Relaxed crystal structures

MgTiN2 (P2/c), relaxed in HSE06:
{"group": "P2/c", "cell": {"a": 5.264, "b": 3.001, "c": 5.202, "beta": 109.18}, "sites": [["Mg", "2e", 0, 0.2436, 0.25], ["Ti", "2f", 0.5, 0.7302, 0.25], ["N", "4g", 0.272, 0.2582, 0.0071]]}
